Relaxed surfaces of Mn2SiO4 (I-42d)

Miller indices refer to the conventional cell with roughly a = 7.2 Å, c = 6.6 Å. A slab's termination, or an adsorbate's site, needn't be the most stable one. Unless it was free, the lattice is the bulk crystal's, which may come from another functional.

A (110) slab (12 Mn, 24 O and 6 Si atoms), relaxed in r2SCAN:
42
Lattice="6.0663 0 0 -2.4272 5.5595 0 0 0 28.9524" pbc="T T F"
O -1.663 3.842 7.174
O -0.255 1.575 7.477
Mn 3.31 5.227 7.841
Si 4.856 2.698 8.18
Mn 1.501 2.059 8.731
O 3.506 2.163 9.006
O -0.133 3.148 9.376
O 1.204 0.29 9.724
O 2.358 5.148 9.701
Mn 0.451 4.829 10.309
Si 3.58 5.51 10.72
Mn 4.039 2.317 11.033
O -0.4 1.228 11.676
O 3.949 4.243 11.677
O 2.673 1.297 12.231
O 0.893 4.305 12.261
Mn 0.967 2.335 12.763
Si 3 0.028 13.225
Mn 3.497 4.689 13.642
O 4.304 0.269 14.18
O -0.72 5.35 14.199
O 0.493 2.57 14.752
O 3.09 3.048 14.77
Mn 4.711 1.909 15.309
Si 1.787 2.808 15.726
Mn -0.246 5.114 16.188
O 2.107 1.526 16.69
O 1.459 4.076 16.72
O 5.163 1.463 17.274
O -1.613 4.007 17.275
Mn 2.826 5.096 17.918
Si 4.794 2.73 18.231
Mn 1.665 2.048 18.642
O 3.572 2.367 19.25
O -0.009 3.069 19.227
O 1.081 0.368 19.574
O 2.293 4.942 19.945
Mn 0.289 4.839 20.219
Si 3.643 5.477 20.77
Mn 4.524 2.447 21.11
O -1.467 4.354 21.474
O -0.448 1.061 21.777

A (101) slab (24 Mn, 48 O and 12 Si atoms), relaxed in r2SCAN:
84
Lattice="7.178 0 0 0 9.7814 0 0 0 28.9084" pbc="T T F"
Mn 1.448 7.111 7.558
O 2.32 8.777 8.063
Mn 1.896 1.143 8.297
O 5.882 3.948 8.334
O 1.454 3.498 8.368
Mn 5.249 5.78 8.399
O 5.035 8.234 8.389
O 3.217 6.401 8.506
O 7.112 1.481 8.574
O 0.02 6.455 8.589
O 3.806 1.317 8.748
Si 7.133 3.11 8.894
Si 3.54 8.027 8.9
Mn 5.811 0.121 9.286
Mn 2.341 4.76 9.635
Si 7.165 6.851 10.196
Si 3.718 1.857 10.269
O 0.008 8.458 10.417
O 7.157 3.359 10.547
O 3.696 3.487 10.476
O 3.389 8.278 10.505
O 5.716 6.232 10.704
O 1.28 6.102 10.849
O 2.256 1.325 10.858
O 5.03 1.195 10.975
Mn 5.462 4.194 11.221
Mn 1.709 9.186 11.265
Mn 4.727 7.639 11.932
Mn 1.17 2.644 12.005
Mn 1.816 5.962 12.805
Mn 5.415 1.018 12.927
O 2.241 3.992 13.145
O 4.959 4.055 13.179
O 5.813 8.818 13.199
O 1.337 8.904 13.239
O 3.555 6.844 13.421
O 0.008 1.867 13.494
O 3.629 1.78 13.591
O 0.04 6.619 13.587
Si 3.608 3.396 13.823
Si 7.173 8.226 13.888
Mn 2.399 0.395 14.437
Mn 5.988 5.252 14.472
Si 3.584 7.202 15.02
Si 0.019 2.25 15.085
O 0.04 3.866 15.317
O 3.629 8.809 15.321
O 3.597 3.78 15.414
O 7.144 8.584 15.487
O 1.37 1.592 15.729
O 4.926 6.524 15.67
O 2.224 6.61 15.709
O 5.83 1.654 15.763
Mn 1.826 4.629 15.981
Mn 5.405 9.466 16.104
Mn 4.759 3.003 16.904
Mn 1.138 7.789 16.976
Mn 5.298 6.242 17.644
Mn 1.873 1.453 17.688
O 1.441 4.451 17.933
O 5.845 4.322 18.05
O 4.869 9.326 18.06
O 2.127 9.196 18.205
O 0.107 2.16 18.432
O 3.568 2.288 18.362
O 6.978 7.15 18.404
O 3.597 6.97 18.491
Si 0.129 3.79 18.639
Si 3.576 8.577 18.712
Mn 5.93 0.886 19.273
Mn 2.222 5.526 19.622
Si 3.544 2.537 20.015
Si 7.129 7.401 20.009
O 0.217 4.329 20.161
O 3.523 4.166 20.335
O 3.609 8.973 20.319
O 6.806 9.027 20.402
O 5.043 2.149 20.54
O 1.446 7.194 20.52
Mn 1.66 9.648 20.51
O 2.293 1.699 20.574
Mn 5.485 4.503 20.611
O 5.909 6.651 20.845
Mn 5.037 8.317 21.35

A (001) slab (16 Mn, 32 O and 8 Si atoms), relaxed in r2SCAN:
56
Lattice="7.178 0 0 0 7.178 0 0 0 27.7395" pbc="T T F"
O 2.307 0.09 7.053
Mn 0.318 0.108 7.292
O 5.222 0.418 7.378
Si 3.68 0.118 7.917
O 0.19 5.833 8.83
O 3.676 5.847 8.779
O 3.58 1.368 9.025
Mn 5.476 1.991 8.952
O 0.207 1.244 9.118
Mn 1.987 5.03 9.332
Si 0.085 7.018 9.956
Mn 4.785 5.242 10.348
Mn 2.241 1.705 10.438
O 5.817 3.471 10.371
O 1.344 3.568 10.516
O 5.843 6.973 10.742
O 1.46 6.918 10.837
Si 7.122 3.484 11.365
O 3.594 4.855 12.012
O 3.532 2.099 12.069
Mn 5.302 1.084 12.218
O 7.131 2.089 12.235
O 7.092 4.805 12.33
Mn 1.752 5.726 12.474
Si 3.579 3.493 12.917
Mn 1.252 1.694 13.805
O 2.207 3.548 13.831
O 4.921 3.486 13.848
Mn 5.926 5.283 13.935
O 2.257 7.075 13.892
O 4.971 7.137 13.908
Si 3.599 7.082 14.822
Mn 5.426 2.137 15.266
O 0.086 1.216 15.41
Mn 1.876 4.673 15.522
O 0.047 5.678 15.504
O 3.584 1.266 15.727
O 3.646 5.688 15.67
Si 0.056 7.073 16.375
O 5.718 3.329 16.903
O 1.335 3.384 16.997
O 5.834 7.157 17.223
Mn 4.937 5.294 17.302
Mn 2.393 1.653 17.391
O 1.361 7.06 17.369
Si 7.093 3.429 17.783
Mn 5.191 1.441 18.408
O 6.971 4.833 18.621
O 3.598 4.957 18.714
Mn 1.703 5.58 18.788
O 6.988 2.244 18.909
O 3.502 2.258 18.96
Si 3.498 3.707 19.823
Mn 6.861 3.697 20.448
O 1.956 4.007 20.361
O 4.871 3.679 20.686

A (112) slab (16 Mn, 32 O and 8 Si atoms), relaxed in r2SCAN with the first 22 atoms held:
56
Lattice="6.0663 0 0 0 10.1513 0 0 0 26.2183" pbc="T T F"
O 6.002 4.084 10.933
O 2.969 8.605 10.933
Si 1.212 5.076 11.193
Si 4.245 7.613 11.193
O 2.543 4.15 11.416
O 5.576 8.539 11.416
O 0.884 6.001 12.502
O 3.917 6.688 12.502
O 3.304 0.992 12.7
O 0.271 1.546 12.7
Mn 2.945 2.978 13.036
Mn 5.978 9.711 13.036
Mn 5.241 5.516 13.519
Mn 2.208 7.173 13.519
O 4.789 3.529 13.713
O 1.756 9.16 13.713
Si 3.031 0 13.972
Si 6.064 2.538 13.972
O 1.329 3.463 14.195
O 4.363 9.226 14.195
O 2.703 0.925 15.282
O 5.736 1.612 15.282
O 0.094 0.758 7.166
O 3.097 1.634 7.178
Mn 2.136 10.121 7.627
Mn 5.324 2.61 7.655
O 4.079 9.159 7.933
O 1.057 3.338 8.055
Si 2.465 2.62 8.319
Mn 5.016 7.408 8.26
Si 5.436 10.037 8.3
O 0.499 8.808 8.533
O 3.772 3.584 8.609
O 5.175 0.836 9.618
O 2.151 1.541 9.609
O 4.512 6.618 9.919
O 1.487 6.067 9.952
Mn 4.138 4.635 10.267
Mn 1.167 7.944 10.366
Mn 3.471 0.458 10.74
Mn 0.463 2.118 10.676
O 1.502 6.633 15.341
O 4.624 6.06 15.441
Mn 4.468 8.037 15.896
Mn 0.966 0.275 15.999
Mn 4.055 2.44 16.018
Mn 1.338 4.642 15.983
O 0.22 8.708 16.526
O 3.158 4.095 16.597
O 5.676 3.943 16.689
Si 1.387 7.564 16.679
Si 4.507 5.057 16.756
O 2.806 8.337 16.993
O 1.175 6.595 17.958
O 4.456 5.924 18.106
Mn 2.934 6.824 18.64
